Relaxed crystal structures

Nd2O2Te (I4/mmm), relaxed in HSE06:
{"group": "I4/mmm", "cell": {"a": 4.052, "c": 12.931}, "sites": [["Nd", "4e", 0, 0, 0.3396], ["O", "4d", 0, 0.5, 0.25], ["Te", "2a", 0, 0, 0]]}

ThOTe (P4/nmm), relaxed in HSEsol:
{"group": "P4/nmm", "origin": 2, "cell": {"a": 4.099, "c": 7.496}, "sites": [["Th", "2c", 0.25, 0.25, 0.1692], ["O", "2a", 0.75, 0.25, 0], ["Te", "2c", 0.25, 0.25, 0.6341]]}

Dy2O2Te (I4/mmm), relaxed in HSE06:
{"group": "I4/mmm", "cell": {"a": 3.909, "c": 12.448}, "sites": [["Dy", "4e", 0, 0, 0.3368], ["O", "4d", 0, 0.5, 0.25], ["Te", "2a", 0, 0, 0]]}

BaTeO3 (P21/m), relaxed in HSE06:
{"group": "P2_1/m", "cell": {"a": 4.61, "b": 5.975, "c": 7.144, "beta": 106.38}, "sites": [["Ba", "2e", 0.1607, 0.25, 0.3129], ["Te", "2e", 0.4296, 0.25, 0.8505], ["O", "2e", 0.8462, 0.25, 0.8901], ["O", "4f", 0.3237, 0.0149, 0.6737]]}
